Relaxed point defects in KGaS2 (C2/c)

Each is one defect in a periodic cell, named by the atoms that it adds and removes. Nearby atoms may have rearranged, and its site needn't be the most stable one. Unless it was free, the lattice is the bulk crystal's, which may come from another functional.

K in place of one S atom (Ga16K17S31, charge -1), relaxed in r2SCAN:
64
Lattice="0 -10.4571 0 -10.4573 0 -0.0019 2.6222 0 -14.6008" pbc="T T T"
S 1.685 -7.759 -13.825
K -7.948 -4.527 -13.675
S -0.873 -0.439 -13.566
S -3.208 -3.321 -13.54
S -5.497 -6.135 -13.434
K -5.362 -0.894 -13.118
K -3.245 -8.471 -12.85
K -0.761 -5.775 -12.87
K 1.767 -1.78 -12.448
Ga -7.203 -7.33 -12.238
Ga -1.941 -1.894 -12.228
Ga -4.487 -4.562 -12.078
Ga 0.787 -9.408 -12.041
S -6.084 -8.896 -11.129
S -5.948 -3.188 -10.97
S -8.374 -5.836 -10.894
S -0.53 -3.164 -10.949
S -3.233 -0.62 -10.879
S -0.87 -8.213 -10.779
S -3.26 -5.846 -10.695
Ga -7.693 -10.331 -9.859
Ga 0.677 -7.115 -9.573
Ga -1.879 -4.438 -9.56
Ga -4.569 -1.929 -9.564
K -3.573 -8.701 -8.908
K -6.089 -6.277 -8.884
K -0.545 -0.441 -8.938
K -8.41 -3.252 -8.847
S -8.532 -8.497 -8.291
S -0.399 -5.552 -8.235
S -3.171 -3.149 -8.217
S -5.751 -0.608 -8.213
S -4.452 -7.061 -6.29
S -1.87 -9.65 -6.248
S -7.264 -4.57 -6.215
S 0.644 -1.966 -6.24
K -7.269 -9.889 -5.756
K 0.611 -7.196 -5.724
K -1.974 -4.557 -5.656
K -4.655 -1.998 -5.68
Ga -5.861 -5.863 -4.952
Ga -3.24 -8.41 -4.891
Ga -0.656 -0.618 -4.931
Ga -8.569 -3.274 -4.831
S -4.565 -9.816 -3.691
S -7.224 -7.207 -3.736
S -4.622 -4.494 -3.657
S -2.067 -1.856 -3.676
S 0.636 -9.755 -3.615
S -1.902 -7.135 -3.547
S 0.598 -4.591 -3.476
S -7.189 -2.01 -3.534
Ga -5.86 -8.461 -2.422
Ga -3.339 -5.849 -2.361
Ga -0.759 -3.141 -2.366
Ga -8.553 -0.662 -2.338
K -9.541 -7.363 -1.624
K -7.034 -4.71 -1.557
K -4.603 -1.878 -1.559
K -2.037 -9.683 -1.49
S -7.202 -9.756 -1.067
S -2.292 -4.263 -1.072
S -4.642 -7.147 -0.999
S -9.933 -1.868 -0.907

K in place of one S atom (Ga16K17S31, charge +2, atomic moments summing to 0.6 μB), loosely relaxed in r2SCAN:
64
Lattice="0 -10.4571 0 -10.4573 0 -0.0019 2.6222 0 -14.6008" pbc="T T T"
S 2.089 -8.667 -13.655
S -3.257 -3.215 -13.561
S -0.53 -0.777 -13.597
S -5.898 -5.881 -13.529
K 2.134 -3.629 -13.199
K -5.534 -0.856 -13.225
K -3.553 -8.258 -13.057
K -0.862 -5.584 -13.062
Ga 0.15 -9.274 -12.861
Ga -7.187 -7.248 -12.195
Ga -4.626 -4.476 -12.212
Ga -2.003 -1.897 -12.166
S -5.957 -8.778 -11.1
S -0.802 -8.477 -11.084
S 1.964 -5.909 -10.953
S -3.286 -5.804 -10.953
S -6.036 -3.136 -10.985
S -0.504 -3.122 -10.937
S -3.291 -0.506 -10.938
K -8.343 -0.593 -10.846
Ga 0.64 -7.249 -9.731
Ga -1.933 -4.466 -9.698
Ga -4.603 -1.887 -9.684
Ga -6.543 -9.011 -8.874
K -3.131 -8.317 -8.849
K -5.662 -5.593 -8.813
K -8.636 -3.636 -8.69
K -0.968 -0.788 -8.708
S -8.846 -8.856 -8.453
S -0.682 -5.906 -8.414
S -6.139 -0.815 -8.373
S -3.271 -3.2 -8.344
S -4.56 -7.187 -6.268
S 0.672 -1.997 -6.319
S -1.974 -9.818 -6.241
S -7.171 -4.643 -6.198
K 0.689 -7.223 -5.702
K -2.006 -4.648 -5.655
K -4.617 -2.008 -5.675
K -7.208 -9.85 -5.595
Ga -3.284 -8.506 -4.899
Ga -8.516 -3.285 -4.907
Ga -0.632 -0.711 -4.935
Ga -5.849 -5.944 -4.841
S -4.565 -9.899 -3.66
S 0.658 -9.789 -3.675
S -1.882 -7.241 -3.652
S 0.654 -4.668 -3.661
S -2.016 -2.012 -3.693
S -7.202 -7.222 -3.56
S -7.14 -2.007 -3.643
S -4.579 -4.59 -3.549
Ga -3.247 -5.986 -2.358
Ga -0.645 -3.289 -2.42
Ga -8.519 -0.703 -2.404
Ga -5.809 -8.539 -2.35
K -1.907 -9.906 -1.761
K -9.807 -7.198 -1.674
K -4.579 -1.987 -1.674
K -7.241 -4.559 -1.627
S -7.176 -9.847 -1.063
S -1.938 -4.626 -1.059
S -9.835 -1.98 -1.016
S -4.415 -7.371 -0.921

Ga in place of one S atom (Ga17K16S31, charge +1), relaxed in r2SCAN:
64
Lattice="0 -10.4571 0 -10.4573 0 -0.0019 2.6222 0 -14.6008" pbc="T T T"
S 1.505 -8.063 -13.878
S -1.104 -0.379 -13.748
S -3.287 -3.318 -13.57
S -5.904 -5.904 -13.5
K -5.526 -0.993 -13.227
K 2.097 -3.469 -13.085
K -3.478 -8.433 -13.02
K -0.725 -5.801 -13.041
Ga 0.608 -9.793 -12.736
Ga -7.42 -7.239 -12.359
Ga -2.015 -1.901 -12.272
Ga -4.604 -4.558 -12.155
S -6.402 -8.988 -11.327
S 1.954 -5.843 -10.957
S -0.55 -3.158 -11.044
S -3.278 -0.554 -10.959
Ga 1.934 -0.211 -10.957
S -3.25 -5.947 -10.944
S -5.955 -3.192 -10.866
S -0.124 -8.99 -10.573
Ga -1.899 -4.54 -9.747
Ga -4.511 -1.92 -9.637
Ga 0.886 -7.236 -9.543
Ga -7.162 -9.818 -9.191
K -3.069 -8.448 -8.891
K -5.815 -5.841 -8.882
K -8.584 -3.434 -8.836
K -0.988 -0.98 -8.684
S -0.594 -5.872 -8.396
S -3.206 -3.292 -8.332
S -5.475 -0.433 -8.165
S -8.048 -8.089 -8.037
S -1.864 -9.696 -6.26
S -4.463 -7.136 -6.319
S -7.103 -4.482 -6.252
S 0.832 -1.856 -6.293
K -2.02 -4.706 -5.677
K -7.2 -9.903 -5.555
K 0.578 -7.213 -5.63
K -4.656 -2.076 -5.623
Ga -5.838 -5.909 -4.962
Ga -0.592 -0.641 -4.962
Ga -3.263 -8.473 -4.902
Ga -8.46 -3.239 -4.874
S -1.996 -1.992 -3.814
S -4.569 -9.858 -3.66
S -7.221 -7.21 -3.737
S -9.797 -4.607 -3.655
S 0.65 -9.745 -3.649
S -1.917 -7.215 -3.563
S -4.578 -4.561 -3.644
S -7.151 -2 -3.488
Ga -5.873 -8.477 -2.406
Ga -0.678 -3.233 -2.439
Ga -3.306 -5.915 -2.342
Ga -8.559 -0.645 -2.346
K -1.951 -9.901 -1.746
K -9.715 -7.217 -1.674
K -4.488 -2.071 -1.68
K -7.124 -4.711 -1.621
S -7.279 -9.702 -1.056
S -2.033 -4.483 -1.065
S -4.666 -7.156 -0.98
S -9.983 -1.853 -1.006

Ga in place of one S atom (Ga17K16S31, charge +3), loosely relaxed in r2SCAN:
64
Lattice="0 -10.4571 0 -10.4573 0 -0.0019 2.6222 0 -14.6008" pbc="T T T"
S -3.167 -3.152 -13.574
S -5.775 -5.842 -13.472
S -7.988 -8.698 -13.444
S -0.192 -0.789 -13.398
K -5.65 -0.812 -13.233
K -3.463 -8.324 -13.095
K -0.795 -5.771 -13.087
K 1.951 -3.427 -13.129
Ga -4.515 -4.394 -12.209
Ga -1.831 -1.879 -12.196
Ga 1.002 -9.81 -12.11
Ga -7.055 -7.117 -12.095
S -0.454 -8.48 -11.001
S -5.922 -3.02 -10.998
S -3.158 -0.417 -11.017
S -8.334 -5.752 -10.864
S -3.254 -5.803 -10.936
S -0.494 -3.212 -10.929
S -5.844 -8.501 -10.589
Ga -7.683 -10.126 -10.2
Ga -4.45 -1.788 -9.784
Ga 0.76 -7.085 -9.701
Ga -1.906 -4.464 -9.695
K -2.757 -8.217 -8.955
K -8.577 -3.3 -8.859
K -0.765 -0.758 -8.876
K -5.575 -5.271 -8.85
S -6.098 -0.59 -8.457
S -0.604 -5.837 -8.354
S -3.209 -3.087 -8.359
Ga -6.18 -8.688 -8.284
S -8.494 -8.643 -8.32
S -4.974 -7.56 -6.667
S -2.127 -10.028 -6.381
S -7.447 -4.725 -6.365
S 0.551 -2.038 -6.288
K 0.527 -7.273 -5.693
K -1.873 -4.456 -5.744
K -4.703 -2.058 -5.72
K -7.57 -10.155 -5.542
Ga -3.437 -8.76 -5.062
Ga -6.164 -6.04 -5.054
Ga -8.646 -3.375 -4.91
Ga -0.786 -0.771 -4.914
S -2.136 -7.287 -3.996
S -4.69 -4.735 -3.984
S -4.765 -10 -3.78
S -7.405 -7.354 -3.758
S 0.455 -9.851 -3.614
S 0.542 -4.749 -3.649
S -7.261 -2.128 -3.626
S -2.147 -2.051 -3.646
Ga -3.419 -6.027 -2.597
Ga -5.983 -8.584 -2.487
Ga -0.751 -3.35 -2.412
Ga -8.652 -0.783 -2.4
K -7.212 -4.703 -1.664
K -4.624 -2.062 -1.679
K -2.115 -9.797 -1.617
K -9.939 -7.224 -1.626
S -4.65 -7.297 -1.151
S -2.117 -4.75 -1.198
S -7.275 -9.877 -1.135
S -9.918 -2.076 -1.014

Ga in place of one S atom (Ga17K16S31, charge +5), relaxed in r2SCAN:
64
Lattice="0 -10.4571 0 -10.4573 0 -0.0019 2.6222 0 -14.6008" pbc="T T T"
S -3.148 -3.305 -13.634
S -0.409 -0.772 -13.617
S -5.71 -6.006 -13.456
K -5.446 -1.153 -13.447
K -3.432 -8.389 -13.16
K -0.905 -5.671 -13.189
K 1.924 -3.396 -13.228
S -7.725 -9.403 -12.408
Ga 0.47 -9.745 -12.316
Ga -1.93 -1.934 -12.265
Ga -4.471 -4.484 -12.191
Ga -6.847 -7.015 -11.846
S -8.461 -5.752 -11.071
S -3.199 -0.433 -11.117
S -0.615 -8.439 -10.979
S -5.9 -3.108 -11.007
S -0.456 -3.106 -11
S -3.151 -5.786 -10.893
S -5.452 -8.095 -10.308
Ga -7.129 -9.696 -10.249
Ga -4.399 -1.846 -9.863
Ga 0.739 -7.028 -9.762
Ga -1.825 -4.385 -9.724
K -8.568 -3.346 -8.862
K -0.833 -0.755 -8.834
K -2.662 -8.077 -8.703
K -5.423 -5.154 -8.675
S -8.446 -8.681 -8.569
S -6.096 -0.527 -8.638
S -0.493 -5.746 -8.377
S -3.126 -3.013 -8.383
Ga -6.109 -8.58 -8.076
S -4.951 -7.505 -6.519
S -2.266 -10.101 -6.374
S -7.421 -4.679 -6.338
S 0.539 -2.048 -6.331
K 0.554 -7.224 -5.688
K -1.886 -4.489 -5.732
K -4.743 -2.082 -5.704
K -7.621 -10.201 -5.555
Ga -3.464 -8.819 -4.971
Ga -6.203 -5.973 -4.961
Ga -0.83 -0.812 -4.97
Ga -8.675 -3.345 -4.905
S -2.144 -7.311 -4.002
S -4.687 -4.721 -3.917
S -4.853 -10.042 -3.748
S 0.394 -9.837 -3.721
S -7.436 -7.341 -3.742
S -2.188 -2.1 -3.713
S 0.536 -4.739 -3.65
S -7.316 -2.104 -3.586
Ga -3.415 -6.061 -2.579
Ga -6.036 -8.589 -2.463
Ga -0.786 -3.351 -2.445
Ga -8.738 -0.73 -2.441
K -2.18 -9.902 -1.831
K -4.636 -2.186 -1.776
K -9.985 -7.266 -1.71
K -7.256 -4.737 -1.692
S -2.078 -4.797 -1.201
S -7.487 -9.738 -1.133
S -4.627 -7.358 -1.145
S -10.069 -1.962 -1.056

Ga in place of one S atom (Ga17K16S31, charge -1), relaxed in r2SCAN:
64
Lattice="0 -10.4571 0 -10.4573 0 -0.0019 2.6222 0 -14.6008" pbc="T T T"
S 1.598 -8.115 -13.727
S -1.151 -0.266 -13.682
S -3.222 -3.352 -13.564
S -5.731 -6.027 -13.438
K -8.073 -3.82 -13.198
K -5.523 -1.004 -13.132
K -3.384 -8.423 -12.894
K -0.647 -5.856 -12.93
Ga -7.314 -7.338 -12.257
Ga -1.97 -1.861 -12.302
Ga 0.516 -9.684 -12.245
Ga -4.46 -4.62 -12.085
Ga 1.996 -1.062 -11.545
S -6.141 -8.904 -11.149
S -0.455 -3.067 -11.069
S -8.44 -5.877 -10.908
S -3.288 -0.615 -10.936
S -0.828 -8.346 -10.805
S -3.122 -5.869 -10.767
S -5.826 -3.346 -10.809
Ga -7.587 -10.155 -9.634
Ga 0.67 -7.181 -9.604
Ga -1.784 -4.382 -9.646
Ga -4.517 -1.948 -9.573
K -3.547 -8.683 -8.935
K -6.027 -6.168 -8.93
K -8.419 -3.299 -8.906
K -0.634 -0.529 -8.929
S -0.388 -5.587 -8.292
S -8.472 -8.432 -8.211
S -3.013 -3.065 -8.245
S -5.795 -0.612 -8.243
S -1.932 -9.717 -6.276
S -4.488 -7.119 -6.282
S -7.137 -4.523 -6.261
S 0.729 -1.907 -6.305
K -7.213 -9.848 -5.691
K 0.59 -7.195 -5.695
K -2.006 -4.646 -5.692
K -4.622 -2.004 -5.693
Ga -0.632 -0.637 -4.975
Ga -3.263 -8.467 -4.887
Ga -5.855 -5.876 -4.93
Ga -8.493 -3.242 -4.91
S -2.02 -1.95 -3.755
S 0.633 -9.738 -3.671
S -7.239 -7.191 -3.715
S -4.575 -9.839 -3.64
S -1.916 -7.204 -3.557
S -9.8 -4.615 -3.648
S -4.583 -4.521 -3.637
S -7.143 -1.982 -3.579
Ga -5.884 -8.462 -2.39
Ga -0.674 -3.221 -2.442
Ga -8.539 -0.643 -2.398
Ga -3.312 -5.895 -2.343
K -1.926 -9.891 -1.551
K -9.723 -7.256 -1.574
K -7.131 -4.676 -1.575
K -4.529 -1.996 -1.592
S -7.278 -9.72 -1.065
S -2.046 -4.461 -1.076
S -4.678 -7.121 -0.982
S -9.897 -1.895 -1.041

Ga in place of one S atom (Ga17K16S31, charge -3), relaxed in r2SCAN:
64
Lattice="0 -10.4571 0 -10.4573 0 -0.0019 2.6222 0 -14.6008" pbc="T T T"
Ga -6.004 -5.758 -14.045
S 1.974 -8.664 -13.599
S -3.08 -3.256 -13.587
S -0.649 -0.651 -13.519
K -3.463 -8.3 -12.959
K -0.702 -5.797 -12.911
K 2.051 -3.353 -12.9
K -5.936 -0.572 -12.908
Ga -7.128 -7.072 -12.404
Ga -4.679 -4.626 -12.421
Ga 0.675 -9.792 -12.191
Ga -1.959 -1.961 -12.168
S -0.742 -8.499 -10.952
S 1.883 -5.906 -10.854
S -3.262 -5.833 -10.879
S -5.846 -3.181 -10.884
S 1.93 -0.719 -10.867
S -3.258 -0.558 -10.916
S -5.924 -8.493 -10.849
S -0.583 -3.225 -10.839
Ga -7.227 -9.793 -9.596
Ga 0.603 -7.227 -9.61
Ga -1.983 -4.537 -9.596
Ga -4.545 -1.918 -9.601
K -5.888 -5.843 -9.086
K -3.278 -8.451 -8.984
K -8.444 -3.276 -8.967
K -0.66 -0.609 -8.919
S -8.665 -8.632 -8.204
S -0.733 -5.933 -8.218
S -3.182 -3.147 -8.192
S -5.88 -0.626 -8.208
S -4.643 -7.287 -6.363
S -2.085 -9.927 -6.26
S -7.234 -4.641 -6.333
S 0.561 -2.068 -6.339
K -7.125 -9.726 -5.678
K 0.695 -7.141 -5.689
K -1.864 -4.501 -5.669
K -4.483 -1.864 -5.652
Ga -5.86 -5.916 -4.997
Ga -8.509 -3.279 -4.975
Ga -3.322 -8.507 -4.939
Ga -0.673 -0.732 -4.943
S 0.652 -9.795 -3.764
S -4.525 -4.528 -3.804
S -7.127 -1.932 -3.785
S -7.221 -7.171 -3.692
S -1.929 -7.202 -3.733
S -9.75 -4.644 -3.663
S -4.568 -9.823 -3.566
S -1.946 -1.992 -3.548
Ga -3.278 -5.88 -2.416
Ga -8.499 -0.678 -2.419
Ga -5.894 -8.418 -2.324
Ga -0.531 -3.318 -2.282
K -9.855 -7.355 -1.709
K -7.033 -4.499 -1.724
K -1.949 -9.827 -1.559
K -4.544 -1.963 -1.553
S -7.232 -9.775 -1.08
S -1.934 -4.626 -1.058
S -4.608 -7.088 -1.014
S -9.683 -1.995 -0.989

Ga in place of one S atom (Ga17K16S31, charge +2, atomic moments summing to 0.7 μB), relaxed in r2SCAN:
64
Lattice="0 -10.4571 0 -10.4573 0 -0.0019 2.6222 0 -14.6008" pbc="T T T"
S 2.135 -8.605 -13.597
S -5.804 -5.94 -13.558
S -3.197 -3.227 -13.602
S -0.311 -0.835 -13.435
K -5.698 -0.779 -13.203
K -3.403 -8.383 -13.063
K -0.694 -5.877 -13.058
K 1.915 -3.375 -13.112
Ga -4.553 -4.505 -12.278
Ga -7.164 -7.201 -12.232
Ga -1.899 -1.949 -12.202
Ga 0.891 -9.853 -12.137
S -5.98 -3.164 -11.087
S -0.606 -8.536 -11.029
S -3.288 -5.875 -10.961
S -3.236 -0.517 -11.005
S -5.977 -8.699 -10.917
S -8.397 -5.839 -10.915
S -0.554 -3.252 -10.913
Ga -7.794 -10.169 -10.299
Ga 0.677 -7.178 -9.755
Ga -4.577 -1.903 -9.832
Ga -1.971 -4.521 -9.696
K -2.835 -8.234 -8.887
K -5.644 -5.408 -8.867
K -8.628 -3.42 -8.835
K -0.85 -0.79 -8.846
S -6.289 -0.756 -8.632
Ga -6.14 -8.751 -8.455
S -8.575 -8.742 -8.449
S -0.634 -5.882 -8.37
S -3.316 -3.17 -8.372
S -4.725 -7.311 -6.409
S -2.053 -9.903 -6.307
S -7.301 -4.642 -6.297
S 0.606 -1.982 -6.289
K 0.606 -7.232 -5.698
K -1.926 -4.504 -5.701
K -4.666 -1.997 -5.705
K -7.445 -10.026 -5.563
Ga -3.364 -8.586 -4.975
Ga -5.989 -5.959 -4.964
Ga -8.579 -3.309 -4.911
Ga -0.723 -0.713 -4.906
S -2.004 -7.225 -3.802
S -4.63 -4.607 -3.774
S -4.666 -9.923 -3.723
S -7.323 -7.257 -3.7
S 0.591 -4.683 -3.664
S 0.54 -9.801 -3.616
S -7.201 -2.047 -3.634
S -2.085 -2.004 -3.646
Ga -3.345 -5.959 -2.473
Ga -5.926 -8.532 -2.449
Ga -0.698 -3.303 -2.401
Ga -8.585 -0.728 -2.392
K -9.885 -7.189 -1.651
K -7.205 -4.634 -1.65
K -2.073 -9.779 -1.615
K -4.58 -1.995 -1.634
S -7.219 -9.85 -1.099
S -4.605 -7.263 -1.077
S -2.025 -4.665 -1.113
S -9.852 -2.035 -1.011

Ga in place of one S atom (Ga17K16S31, charge +4, atomic moments summing to 0.7 μB), loosely relaxed in r2SCAN:
64
Lattice="0 -10.4571 0 -10.4573 0 -0.0019 2.6222 0 -14.6008" pbc="T T T"
S -3.15 -3.342 -13.684
S -0.404 -0.832 -13.621
S -5.735 -6.132 -13.476
K -5.446 -1.145 -13.452
K -0.885 -5.677 -13.189
K 1.929 -3.376 -13.193
K -3.437 -8.416 -13.134
Ga 0.47 -9.767 -12.341
S -7.727 -9.478 -12.304
Ga -4.486 -4.568 -12.272
Ga -1.961 -1.971 -12.273
Ga -6.87 -7.115 -11.819
S -0.72 -8.395 -11.175
S 1.959 -5.826 -11.086
S -5.932 -3.218 -11.139
S -3.262 -0.498 -11.128
S -0.492 -3.137 -10.998
S -3.166 -5.835 -10.944
S -5.539 -8.107 -10.181
Ga -7.188 -9.701 -10.07
Ga -4.531 -1.912 -9.905
Ga 0.659 -7.122 -9.811
Ga -1.881 -4.421 -9.74
K -8.584 -3.395 -8.872
K -2.703 -8.159 -8.808
K -5.497 -5.193 -8.769
K -0.891 -0.785 -8.836
S -6.216 -0.773 -8.7
S -8.698 -8.772 -8.59
S -0.557 -5.798 -8.419
S -3.209 -3.066 -8.421
Ga -6.102 -8.515 -7.768
S -2.165 -9.967 -6.352
S -4.607 -7.151 -6.426
S -7.315 -4.603 -6.308
S 0.529 -2.058 -6.318
K 0.58 -7.212 -5.726
K -1.933 -4.521 -5.723
K -4.729 -2.046 -5.741
K -7.668 -10.268 -5.621
Ga -3.388 -8.647 -4.976
Ga -6.049 -5.907 -4.952
Ga -0.813 -0.774 -4.967
Ga -8.644 -3.333 -4.902
S -4.799 -9.955 -3.839
S -7.362 -7.3 -3.815
S -2.041 -7.263 -3.846
S -4.662 -4.615 -3.765
S 0.429 -9.809 -3.717
S -2.176 -2.068 -3.721
S 0.557 -4.713 -3.645
S -7.299 -2.08 -3.573
Ga -5.998 -8.559 -2.511
Ga -3.374 -5.999 -2.504
Ga -0.773 -3.321 -2.448
Ga -8.714 -0.702 -2.438
K -2.161 -9.879 -1.828
K -4.662 -2.035 -1.766
K -9.89 -7.26 -1.712
K -7.229 -4.743 -1.691
S -7.411 -9.741 -1.158
S -4.621 -7.345 -1.135
S -2.024 -4.741 -1.143
S -10.069 -1.915 -1.061

Ga in place of one S atom (Ga17K16S31, charge -2, atomic moments summing to 0.4 μB), relaxed in r2SCAN:
64
Lattice="0 -10.4571 0 -10.4573 0 -0.0019 2.6222 0 -14.6008" pbc="T T T"
Ga -6.046 -5.722 -13.991
S 1.982 -8.655 -13.589
S -3.076 -3.258 -13.585
S -0.642 -0.659 -13.524
K -3.411 -8.357 -12.928
K -0.687 -5.802 -12.912
K 1.995 -3.306 -12.914
K -5.938 -0.58 -12.913
Ga -7.122 -7.118 -12.352
Ga -4.628 -4.622 -12.393
Ga 0.677 -9.799 -12.197
Ga -1.95 -1.961 -12.166
S -0.726 -8.494 -10.962
S -3.242 -5.855 -10.888
S 1.905 -5.893 -10.873
S -5.86 -3.197 -10.927
S 1.934 -0.724 -10.881
S -3.259 -0.569 -10.916
S -5.898 -8.51 -10.836
S -0.577 -3.225 -10.84
Ga -7.227 -9.809 -9.608
Ga 0.618 -7.216 -9.631
Ga -1.968 -4.546 -9.611
Ga -4.561 -1.936 -9.632
K -5.869 -5.834 -9.072
K -3.259 -8.451 -8.966
K -8.432 -3.268 -8.957
K -0.65 -0.605 -8.921
S -8.638 -8.606 -8.234
S -0.712 -5.929 -8.235
S -3.23 -3.199 -8.232
S -5.9 -0.664 -8.232
S -2.051 -9.889 -6.259
S -4.639 -7.272 -6.341
S -7.213 -4.617 -6.307
S 0.575 -2.044 -6.327
K -7.126 -9.729 -5.694
K 0.687 -7.153 -5.696
K -1.881 -4.505 -5.688
K -4.501 -1.887 -5.678
Ga -5.863 -5.911 -4.971
Ga -8.512 -3.272 -4.965
Ga -3.316 -8.505 -4.934
Ga -0.664 -0.708 -4.939
S -4.533 -4.531 -3.757
S 0.657 -9.783 -3.73
S -7.228 -7.169 -3.666
S -1.932 -7.198 -3.709
S -9.766 -4.636 -3.657
S -7.136 -1.933 -3.749
S -4.569 -9.839 -3.587
S -1.977 -1.969 -3.583
Ga -5.883 -8.443 -2.353
Ga -3.283 -5.888 -2.414
Ga -8.505 -0.675 -2.422
Ga -0.58 -3.291 -2.339
K -9.881 -7.329 -1.702
K -7.054 -4.482 -1.707
K -1.964 -9.821 -1.553
K -4.546 -1.954 -1.552
S -7.2 -9.812 -1.072
S -1.977 -4.584 -1.066
S -4.573 -7.145 -1.008
S -9.749 -1.957 -1.01

Ga in place of one K atom (Ga17K15S32, charge +2), loosely relaxed in r2SCAN:
64
Lattice="0 -10.4571 0 -10.4573 0 -0.0019 2.6222 0 -14.6008" pbc="T T T"
S -3.207 -3.374 -13.616
S 1.961 -8.529 -13.49
S -0.58 -0.724 -13.504
S -5.852 -6.077 -13.447
K -0.652 -5.845 -13.1
K -3.31 -8.511 -12.988
K 1.982 -3.25 -12.998
K -5.917 -0.614 -12.939
Ga -4.512 -4.65 -12.225
Ga -1.958 -2.059 -12.219
Ga 0.703 -9.867 -12.139
Ga -7.19 -7.332 -12.071
S -0.578 -3.354 -10.955
S -5.909 -3.339 -11.027
S -3.296 -0.681 -11.007
S -0.73 -8.605 -10.853
S -3.217 -6.011 -10.948
S -8.442 -5.902 -10.774
S 1.932 -0.757 -10.802
S -5.951 -8.562 -10.634
Ga 0.358 -7 -9.874
Ga -1.99 -4.584 -9.691
Ga -4.546 -2.081 -9.722
Ga -7.2 -10.016 -9.405
K -0.819 -0.784 -8.961
K -3.375 -8.587 -8.869
K -5.699 -5.763 -8.865
K -8.433 -3.303 -8.942
S -0.707 -5.914 -8.286
S -3.232 -3.311 -8.309
S -5.838 -0.929 -8.273
S -8.307 -9.111 -7.555
S -2.045 -9.764 -6.315
S -4.439 -7.005 -6.27
S -7.163 -4.558 -6.297
S 0.559 -1.938 -6.347
Ga -8.45 -0.12 -5.861
K 0.841 -6.945 -5.728
K -2.11 -4.666 -5.65
K -4.451 -1.802 -5.715
Ga -8.478 -3.277 -5.007
Ga -0.887 -0.643 -4.959
Ga -3.277 -8.396 -4.901
Ga -5.843 -5.859 -4.893
S -7.228 -1.456 -4.282
S 0.716 -9.695 -4.038
S -7.226 -7.156 -3.666
S -4.493 -9.809 -3.63
S -1.864 -7.141 -3.621
S -9.663 -4.523 -3.603
S -4.627 -4.428 -3.588
S -2.048 -1.934 -3.594
Ga -5.822 -8.429 -2.458
Ga -8.483 -0.508 -2.527
Ga -3.27 -5.829 -2.386
Ga -0.586 -3.19 -2.392
K -9.825 -7.123 -1.556
K -4.68 -1.835 -1.557
K -2.071 -9.69 -1.508
K -7.051 -4.833 -1.469
S -9.716 -1.799 -1.153
S -7.186 -9.766 -1.146
S -1.861 -4.542 -1.066
S -4.566 -7.145 -1.016

Ga in place of one K atom (Ga17K15S32, charge +1, atomic moments summing to 0.7 μB), loosely relaxed in r2SCAN:
64
Lattice="0 -10.4571 0 -10.4573 0 -0.0019 2.6222 0 -14.6008" pbc="T T T"
S 1.934 -8.497 -13.567
S -3.335 -3.246 -13.602
S -5.914 -5.929 -13.503
S -0.725 -0.638 -13.539
K -3.279 -8.525 -12.963
K -0.57 -5.944 -12.956
K 1.997 -3.324 -12.977
K -5.88 -0.658 -12.965
Ga 0.64 -9.819 -12.2
Ga -4.567 -4.587 -12.203
Ga -2.02 -2 -12.201
Ga -7.218 -7.263 -12.146
S -3.253 -5.961 -10.967
S -0.622 -3.304 -10.97
S 1.95 -0.748 -10.976
S -5.868 -8.566 -10.871
S -0.724 -8.527 -10.92
S -5.945 -3.31 -10.939
S -3.32 -0.643 -10.914
S -8.499 -5.931 -10.825
Ga -1.98 -4.592 -9.681
Ga -7.247 -9.878 -9.625
Ga 0.636 -7.304 -9.584
Ga -4.598 -2.027 -9.641
K -8.504 -3.321 -8.981
K -0.716 -0.674 -8.98
K -3.31 -8.509 -8.915
K -5.825 -5.886 -8.919
S -0.676 -5.915 -8.307
S -3.266 -3.305 -8.278
S -5.99 -0.776 -8.286
S -8.585 -8.697 -8.184
S -1.996 -9.77 -6.289
S -4.466 -7.079 -6.284
S -7.168 -4.582 -6.274
S 0.743 -1.857 -6.319
K 0.84 -7.056 -5.738
K -2.073 -4.695 -5.678
K -4.51 -1.762 -5.75
Ga -8.122 -0.148 -5.641
Ga -0.77 -0.626 -4.956
Ga -3.283 -8.428 -4.893
Ga -5.829 -5.894 -4.903
Ga -8.464 -3.337 -4.932
S -9.675 -9.74 -3.894
S -7.155 -1.758 -3.888
S -2.002 -1.947 -3.67
S -4.519 -9.828 -3.612
S -7.215 -7.169 -3.649
S -1.863 -7.185 -3.602
S -9.75 -4.591 -3.621
S -4.588 -4.475 -3.614
Ga -5.818 -8.438 -2.415
Ga -3.265 -5.866 -2.364
Ga -0.613 -3.212 -2.389
Ga -8.468 -0.595 -2.375
K -9.768 -7.204 -1.558
K -4.6 -1.926 -1.577
K -2.021 -9.764 -1.537
K -7.087 -4.73 -1.518
S -7.186 -9.744 -1.072
S -1.934 -4.51 -1.056
S -9.802 -1.849 -1.063
S -4.563 -7.153 -0.977
